Relaxed point defects in NiGe64 (R-3m)

Each is one defect in a periodic cell, named by the atoms that it adds and removes. Nearby atoms may have rearranged, and its site needn't be the most stable one. Unless it was free, the lattice is the bulk crystal's, which may come from another functional.

One interstitial Ca atom (CaGe64Ni), relaxed in r2SCAN with the lattice free:
66
Lattice="-8.0872 4.6656 6.6248 -8.0872 -4.6656 -6.6248 0 -9.3486 6.6371" pbc="T T T"
Ge -8.084 -7.058 -3.718
Ge -10.291 -3.61 -3.623
Ge -5.876 -3.61 -3.623
Ge -8.084 -4.76 -2.849
Ge -8.084 -11.605 -0.699
Ge -14.126 -1.24 -0.455
Ge -2.042 -1.24 -0.455
Ge -10.129 -8.179 -0.423
Ge -6.038 -8.179 -0.423
Ge -12.134 -4.699 -0.375
Ge -8.084 -4.698 -0.387
Ge -4.033 -4.699 -0.375
Ge -10.111 -1.185 -0.377
Ge -6.056 -1.185 -0.377
Ni -8.084 -13.841 -0.104
Ge -8.084 -9.271 0.389
Ge -10.108 -5.861 0.419
Ge -6.06 -5.861 0.419
Ge -12.121 -2.37 0.441
Ge -8.084 -2.359 0.417
Ge -4.047 -2.37 0.441
Ca -8.084 -11.731 2.023
Ge -14.12 -5.835 2.848
Ge -2.048 -5.835 2.848
Ge -12.146 -9.36 2.883
Ge -4.022 -9.36 2.883
Ge -10.127 -5.845 2.892
Ge -6.041 -5.845 2.892
Ge -12.121 -2.384 2.913
Ge -8.084 -2.363 2.896
Ge -4.046 -2.384 2.913
Ge -10.079 1.154 2.872
Ge -6.089 1.154 2.872
Ge -8.084 -9.194 3.003
Ge -12.136 -7.032 3.703
Ge -4.032 -7.032 3.703
Ge -14.146 -3.532 3.734
Ge -10.101 -3.529 3.735
Ge -6.067 -3.529 3.735
Ge -2.021 -3.532 3.734
Ge -8.084 -0.023 3.705
Ge -10.173 -10.505 3.805
Ge -5.995 -10.505 3.805
Ge -8.084 -6.899 3.784
Ge -11.994 -0.088 3.798
Ge -4.174 -0.088 3.798
Ge -12.102 -7.026 6.175
Ge -8.084 -7.024 6.248
Ge -4.066 -7.026 6.175
Ge -10.104 -3.535 6.213
Ge -6.064 -3.535 6.213
Ge -8.084 -0.022 6.181
Ge -10.106 -8.197 7.04
Ge -6.062 -8.197 7.04
Ge -12.128 -4.704 7.034
Ge -8.084 -4.696 7.048
Ge -4.04 -4.704 7.034
Ge -10.102 -1.193 7.018
Ge -6.066 -1.193 7.018
Ge -14.03 -8.261 7.054
Ge -2.137 -8.261 7.054
Ge -8.084 2.299 7.062
Ge -8.084 -4.714 9.52
Ge -8.084 -2.329 10.147
Ge -10.109 -5.873 10.339
Ge -6.059 -5.873 10.339
